Relaxed structures: R3m NiS(10-11) on Cmcm Zr3AlN(001)

4 cells of NiS(10-11) on 6 of Zr3AlN(001), with [10-1-2] along [1-10]; the film is strained by +3.4% and +1.5% in the plane and −1.9% along its normal. The learned potential PET-MAD placed the film on the substrate, for up to three pairs of terminations. DFT then relaxed up to 6 Å on each side of the interface, with the rest of the substrate held and the rest of the film rigid, and the same atoms of each slab alone.

The interface (18 Al, 18 N, 48 Ni, 48 S and 54 Zr atoms), relaxed in r2SCAN+rVV10:
186
Lattice="-1.6806 5.7634 0 -18.4864 -5.7634 0 0 0 38.4" pbc="T T F"
Zr -18.487 -1.487 7.646
Zr -15.126 -1.487 7.646
Zr -11.765 -1.487 7.646
Zr -8.404 -1.487 7.646
Zr -5.043 -1.487 7.646
Zr -3.362 4.277 7.646
N -16.811 -0.11 7.878
N -13.45 -0.11 7.878
N -10.089 -0.11 7.878
N -6.728 -0.11 7.878
N -3.367 -0.11 7.878
N -1.686 5.654 7.878
Zr -16.809 -4.376 8.33
Zr -15.128 1.387 8.33
Zr -11.767 1.387 8.33
Zr -8.406 1.387 8.33
Zr -5.045 1.388 8.33
Zr -1.683 1.387 8.33
Al -18.485 -2.889 10.149
Al -15.123 -2.889 10.149
Al -11.762 -2.889 10.149
Al -10.082 2.875 10.149
Al -6.721 2.875 10.149
Al -3.36 2.875 10.149
Zr -16.805 -0.553 10.205
Zr -13.444 -0.553 10.205
Zr -10.083 -0.553 10.205
Zr -6.721 -0.553 10.205
Zr -3.36 -0.553 10.205
Zr -1.68 5.211 10.205
Zr -16.807 -4.301 12.035
Zr -15.126 1.462 12.035
Zr -11.765 1.462 12.035
Zr -8.404 1.462 12.035
Zr -5.043 1.462 12.035
Zr -1.682 1.462 12.035
N -16.806 0 12.422
N -13.445 0 12.422
N -10.083 0 12.422
N -6.722 0 12.422
N -3.361 0 12.422
N 0 0 12.422
Zr -18.486 -1.463 12.803
Zr -15.125 -1.463 12.803
Zr -11.764 -1.463 12.803
Zr -8.403 -1.463 12.803
Zr -5.042 -1.463 12.803
Zr -3.361 4.301 12.803
Zr -18.482 -5.257 14.638
Zr -3.358 0.499 14.634
Al -1.674 2.865 14.63
Al -16.816 -2.904 14.653
Al -13.449 -2.909 14.668
Al -10.069 -2.914 14.67
Zr -16.803 0.535 14.669
Zr -13.444 0.528 14.678
Zr -10.079 0.515 14.674
Zr -6.73 0.502 14.673
Al -5.043 2.844 14.651
Al -8.397 2.851 14.675
Zr -18.506 -1.441 16.538
Zr -15.154 -1.475 16.557
Zr -11.765 -1.489 16.551
Zr -8.39 -1.477 16.599
Zr -5.032 -1.51 16.562
Zr -3.328 4.248 16.584
N -3.372 -0.043 16.83
N -18.478 -5.759 16.911
N -16.823 0.02 16.935
N -13.444 0.012 16.901
N -10.083 0.002 16.864
N -6.691 -0.009 16.928
Zr -1.692 1.437 17.1
Zr -16.829 -4.239 17.25
Zr -5.018 1.494 17.218
Zr -15.135 1.5 17.337
Zr -11.753 1.512 17.268
Zr -8.386 1.494 17.327
Al -18.821 -2.861 19.004
Zr -3.285 -0.483 19.032
Zr -13.418 -0.623 19.059
Zr -6.66 -0.46 19.145
Zr -10.119 -0.424 19.051
Al -15.174 -2.764 19.176
Zr -16.957 -0.489 19.201
Al -3.173 2.842 19.18
Zr -1.823 5.503 19.242
Al -11.562 -2.808 19.27
Al -9.943 2.798 19.339
Al -6.687 2.904 19.301
S -4.934 1.26 19.808
S -16.886 -4.242 19.885
S -15.087 0.93 19.98
S -11.79 1.048 20.288
Ni -8.24 1.387 20.307
Ni -13.362 -2.903 20.815
S -8.539 -0.808 20.789
Ni -18.781 -1.732 20.964
S -2.219 -0.152 21.249
Ni -9.813 -2.662 21.326
Ni -15.039 -1.257 21.262
Ni -5.233 3.752 21.33
Ni -3.467 1.785 21.409
Ni -12.469 -0.642 21.527
Ni -6.047 1.278 21.707
Ni -8.95 3.447 21.668
Ni -16.393 -4.914 21.901
S -17.059 -1.031 21.858
S -1.862 3.123 21.919
S -5.444 -1.017 21.988
Ni -2.034 5.25 22.144
S -11.786 -2.522 22.301
S -14.961 -3.296 22.381
S -8.108 1.583 22.453
S -14.049 -0.3 23.116
S -4.838 2.382 23.209
S -18.012 -4.736 23.317
S -8.809 -2.076 23.325
Ni -18.738 -2.607 23.5
Ni -13.077 -3.942 23.598
Ni -5.653 4.49 23.7
Ni -9.157 0.145 23.818
Ni -12.465 -1.542 24.31
Ni -14.865 -2.263 24.355
Ni -18.008 -0.031 24.416
Ni -5.635 0.607 24.43
Ni -8.744 2.679 24.373
Ni -3.267 1.356 24.45
Ni -11.155 1.995 24.561
Ni -1.906 4.936 24.551
S -17.065 -1.978 24.999
S -2.35 -0.562 25.014
S -10.914 -0.1 25.045
S -1.676 2.795 25.138
S -14.683 -4.375 25.151
S -11.555 -3.397 25.173
S -5.531 -1.506 25.174
S -7.694 0.932 25.265
S -13.841 -1.386 26.174
S -19.303 0.054 26.174
S -4.598 1.495 26.174
S -10.06 2.936 26.174
Ni -18.268 -3.505 26.404
Ni -9.024 -0.623 26.404
Ni -14.486 0.818 26.404
Ni -5.243 3.7 26.404
Ni -14.58 -3.378 27.302
Ni -12.176 -2.627 27.302
Ni -17.638 -1.186 27.302
Ni -5.337 -0.496 27.302
Ni -2.933 0.255 27.302
Ni -10.799 0.945 27.302
Ni -8.395 1.696 27.302
Ni -1.556 3.826 27.302
S -16.734 -3.151 27.966
S -10.497 -1.205 27.966
S -7.491 -0.269 27.966
S -15.959 0.236 27.966
S -12.953 1.171 27.966
S -1.254 1.677 27.966
S -6.716 3.117 27.966
S -3.709 4.053 27.966
S -13.552 -2.438 29.148
S -19.014 -0.997 29.148
S -4.309 0.443 29.148
S -9.771 1.884 29.148
Ni -17.977 -4.494 29.436
Ni -8.734 -1.613 29.436
Ni -14.196 -0.172 29.436
Ni -4.953 2.71 29.436
Ni -14.473 -4.379 29.874
Ni -11.733 -3.522 29.876
Ni -17.195 -2.081 29.876
Ni -5.229 -1.497 29.874
Ni -2.49 -0.64 29.876
Ni -10.691 -0.056 29.874
Ni -7.952 0.801 29.876
Ni -1.448 2.826 29.874
S -16.342 -3.805 30.83
S -10.486 -1.986 30.81
S -7.099 -0.923 30.83
S -15.948 -0.545 30.81
S -12.561 0.517 30.83
S -1.242 0.896 30.81
S -6.704 2.337 30.81
S -3.318 3.399 30.83

The strained slab of R3m NiS(10-11) alone (48 Ni and 48 S atoms), relaxed in r2SCAN+rVV10:
96
Lattice="-1.6806 5.7634 0 -18.4864 -5.7634 0 0 0 24" pbc="T T F"
S -17.707 -5.388 6.637
S -8.464 -2.507 6.637
S -13.926 -1.066 6.637
S -4.683 1.816 6.637
Ni -18.133 -3.743 7.881
Ni -8.89 -0.861 7.881
Ni -14.352 0.58 7.881
Ni -5.109 3.462 7.881
S -14.595 -4.209 8.253
S -11.637 -3.274 8.292
Ni -14.919 -2.017 8.341
S -17.098 -1.833 8.292
Ni -12.535 -1.25 8.307
S -5.352 -1.327 8.253
S -2.393 -0.393 8.292
S -10.814 0.114 8.253
Ni -17.997 0.19 8.307
Ni -5.675 0.865 8.341
S -7.855 1.048 8.292
Ni -3.292 1.631 8.307
Ni -11.137 2.306 8.341
S -1.571 2.995 8.253
Ni -8.754 3.072 8.307
Ni -1.894 5.187 8.341
S -17.83 -4.903 9.801
S -8.587 -2.021 9.802
S -14.049 -0.58 9.801
S -4.806 2.301 9.801
Ni -13.057 -4.002 9.969
Ni -18.519 -2.561 9.969
Ni -3.813 -1.12 9.969
Ni -9.275 0.321 9.969
Ni -14.859 -2.284 10.967
Ni -12.441 -1.528 10.969
Ni -17.903 -0.087 10.969
Ni -5.616 0.598 10.967
Ni -3.198 1.354 10.969
Ni -11.078 2.039 10.967
Ni -8.66 2.795 10.97
Ni -1.835 4.921 10.967
S -14.6 -4.418 11.536
S -11.536 -3.472 11.537
S -16.998 -2.031 11.537
S -5.357 -1.536 11.536
S -2.293 -0.59 11.537
S -10.819 -0.095 11.536
S -7.754 0.851 11.537
S -1.576 2.787 11.536
S -13.819 -1.357 12.668
S -19.281 0.084 12.668
S -4.575 1.525 12.668
S -10.037 2.966 12.668
Ni -18.245 -3.475 12.899
Ni -9.002 -0.593 12.899
Ni -14.464 0.848 12.899
Ni -5.22 3.73 12.899
Ni -14.557 -3.348 13.796
Ni -12.154 -2.597 13.796
Ni -17.616 -1.156 13.796
Ni -5.314 -0.467 13.796
Ni -2.91 0.285 13.796
Ni -10.776 0.974 13.796
Ni -8.372 1.726 13.796
Ni -1.533 3.856 13.796
S -16.711 -3.121 14.46
S -10.475 -1.175 14.46
S -7.468 -0.239 14.46
S -15.937 0.266 14.46
S -12.93 1.201 14.46
S -1.231 1.706 14.46
S -6.693 3.147 14.46
S -3.687 4.083 14.46
S -13.529 -2.408 15.643
S -18.991 -0.968 15.643
S -4.286 0.473 15.643
S -9.748 1.914 15.643
Ni -17.954 -4.465 15.93
Ni -8.711 -1.583 15.93
Ni -14.173 -0.142 15.93
Ni -4.93 2.74 15.93
Ni -14.45 -4.349 16.368
Ni -11.71 -3.492 16.37
Ni -17.172 -2.051 16.37
Ni -5.207 -1.467 16.368
Ni -2.467 -0.61 16.37
Ni -10.669 -0.026 16.368
Ni -7.929 0.83 16.37
Ni -1.425 2.856 16.368
S -16.319 -3.775 17.325
S -10.463 -1.956 17.304
S -7.076 -0.893 17.325
S -15.925 -0.515 17.304
S -12.538 0.547 17.325
S -1.22 0.926 17.304
S -6.682 2.366 17.304
S -3.295 3.429 17.325

The interface (18 Al, 18 N, 48 Ni, 48 S and 54 Zr atoms), relaxed in r2SCAN+rVV10:
186
Lattice="-1.6806 5.7634 0 -18.4864 -5.7634 0 0 0 38.4" pbc="T T F"
Al -18.487 -2.901 7.403
Al -15.126 -2.901 7.403
Al -11.764 -2.901 7.403
Al -10.084 2.862 7.403
Al -6.723 2.862 7.403
Al -3.362 2.862 7.403
Zr -16.809 -0.499 7.615
Zr -13.448 -0.499 7.615
Zr -10.087 -0.499 7.615
Zr -6.726 -0.499 7.615
Zr -3.365 -0.499 7.615
Zr -1.684 5.264 7.615
Zr -16.808 -4.286 9.346
Zr -15.127 1.478 9.346
Zr -11.766 1.478 9.346
Zr -8.405 1.478 9.346
Zr -5.044 1.478 9.346
Zr -1.683 1.478 9.346
N -16.809 -0.018 9.75
N -13.447 -0.018 9.75
N -10.086 -0.018 9.75
N -6.725 -0.018 9.75
N -3.364 -0.017 9.75
N -1.683 5.746 9.75
Zr -18.489 -1.475 10.107
Zr -15.127 -1.475 10.107
Zr -11.766 -1.475 10.107
Zr -8.405 -1.475 10.107
Zr -5.044 -1.475 10.107
Zr -3.363 4.288 10.107
Zr -18.486 -5.234 11.957
Al -16.806 -2.915 11.976
Al -13.445 -2.915 11.976
Al -10.084 -2.915 11.976
Zr -16.806 0.529 11.957
Zr -13.445 0.529 11.957
Zr -10.084 0.529 11.957
Zr -6.722 0.529 11.957
Zr -3.361 0.529 11.957
Al -8.403 2.848 11.976
Al -5.042 2.848 11.976
Al -1.681 2.848 11.976
Zr -18.486 -1.463 13.818
Zr -15.125 -1.463 13.818
Zr -11.764 -1.463 13.818
Zr -8.403 -1.463 13.818
Zr -5.042 -1.463 13.818
Zr -3.361 4.301 13.818
N -16.806 0 14.2
N -13.445 0 14.2
N -10.083 0 14.2
N -6.722 0 14.2
N -3.361 0 14.2
N 0 0 14.2
Zr -16.807 -4.307 14.616
Zr -15.132 1.451 14.572
Zr -11.774 1.468 14.614
Zr -8.407 1.467 14.64
Zr -5.047 1.452 14.612
Zr -1.681 1.467 14.624
Zr -16.779 -0.611 16.407
Zr -10.162 -0.582 16.41
Zr -13.465 -0.532 16.423
Zr -3.334 -0.545 16.43
Zr -1.733 5.143 16.403
Al -15.07 -2.874 16.467
Al -11.852 -2.911 16.502
Al -18.488 -2.821 16.452
Zr -6.703 -0.542 16.473
Al -10.121 2.943 16.492
Al -6.679 2.916 16.521
Al -3.4 2.891 16.47
Zr -16.854 -4.403 18.123
Zr -8.447 1.451 18.237
Zr -1.6 1.475 18.241
Zr -11.821 1.415 18.38
N -20.133 -0.03 18.534
N -13.544 -0.026 18.52
N -10.055 0.003 18.503
N -3.367 -0.049 18.516
Zr -15.265 1.401 18.492
Zr -4.964 1.471 18.451
N -16.866 -0.21 18.55
N -6.779 -0.007 18.622
Zr -11.764 -1.428 19.132
Zr -15.087 -1.404 19.261
Zr -5.012 -1.368 19.286
Zr -3.402 4.505 19.343
Zr -18.496 -1.35 19.352
Zr -8.528 -1.326 19.398
S -3.027 2.138 20.19
S -15.889 -3.67 20.258
S -8.5 2.846 20.312
Ni -6.735 0.643 20.385
S -12.894 -3.286 20.703
Ni -10.702 -3.313 20.768
S -11.817 0.372 20.84
Ni -16.076 0.812 21.294
S -5.182 4.405 21.415
Ni -16.478 -2.018 21.46
S -2.019 5.353 21.481
Ni -12.939 -1.319 21.647
Ni -10.455 -1.093 21.808
S -8.529 -0.039 21.796
Ni -6.796 2.926 21.762
Ni -18.401 -0.547 21.947
Ni -3.609 0.812 21.939
Ni -3.142 3.455 21.883
Ni -1.173 1.549 22.03
S -14.937 -0.764 22.183
S -5.743 1.048 22.22
Ni -9.179 2.083 22.277
S -18.209 -2.626 22.506
S -11.278 2.754 22.633
S -17.334 0.786 23.314
S -2.688 2.059 23.516
S -8.074 3.493 23.465
S -11.959 -0.795 23.553
Ni -7.041 -0.074 23.656
Ni -16.422 -2.971 23.903
Ni -12.406 1.4 24.021
Ni -3.19 4.076 24.145
Ni -15.736 -0.397 24.449
Ni -10.216 -1.923 24.542
Ni -18.108 -1.19 24.536
Ni -3.425 0.305 24.621
Ni -1.04 1.075 24.617
Ni -6.493 2.465 24.585
Ni -12.685 -2.551 24.684
Ni -8.854 1.735 24.704
S -14.795 -2.252 25.228
S -8.62 -0.433 25.189
S -14.193 1.096 25.201
S -5.558 0.554 25.269
S -4.969 3.96 25.283
S -1.67 5.017 25.294
S -17.979 -3.226 25.419
S -10.913 2.055 25.454
S -11.582 -1.707 26.353
S -17.044 -0.266 26.353
S -2.339 1.175 26.353
S -7.801 2.616 26.353
Ni -16.008 -3.825 26.584
Ni -6.765 -0.943 26.584
Ni -12.227 0.497 26.584
Ni -2.983 3.379 26.584
Ni -12.32 -3.699 27.481
Ni -9.917 -2.947 27.481
Ni -17.782 -2.258 27.481
Ni -15.379 -1.507 27.481
Ni -3.077 -0.817 27.481
Ni -0.674 -0.066 27.481
Ni -8.539 0.624 27.481
Ni -6.135 1.375 27.481
S -17.481 -4.407 28.145
S -14.474 -3.472 28.145
S -8.238 -1.526 28.145
S -5.231 -0.59 28.145
S -13.7 -0.085 28.145
S -10.693 0.851 28.145
S -4.456 2.797 28.145
S -1.45 3.733 28.145
S -11.292 -2.759 29.328
S -16.754 -1.318 29.328
S -2.049 0.123 29.328
S -7.511 1.564 29.328
Ni -15.718 -4.815 29.616
Ni -6.474 -1.933 29.616
Ni -11.936 -0.492 29.616
Ni -2.693 2.389 29.616
Ni -17.675 -3.258 30.053
Ni -14.935 -2.402 30.055
Ni -8.432 -0.377 30.053
Ni -5.692 0.48 30.055
Ni -13.894 1.064 30.053
Ni -11.154 1.921 30.055
Ni -4.651 3.946 30.053
Ni -1.911 4.803 30.055
S -17.469 -5.188 30.989
S -14.083 -4.126 31.01
S -8.226 -2.307 30.989
S -4.839 -1.244 31.01
S -13.688 -0.866 30.989
S -10.301 0.197 31.01
S -4.445 2.016 30.989
S -1.058 3.079 31.01
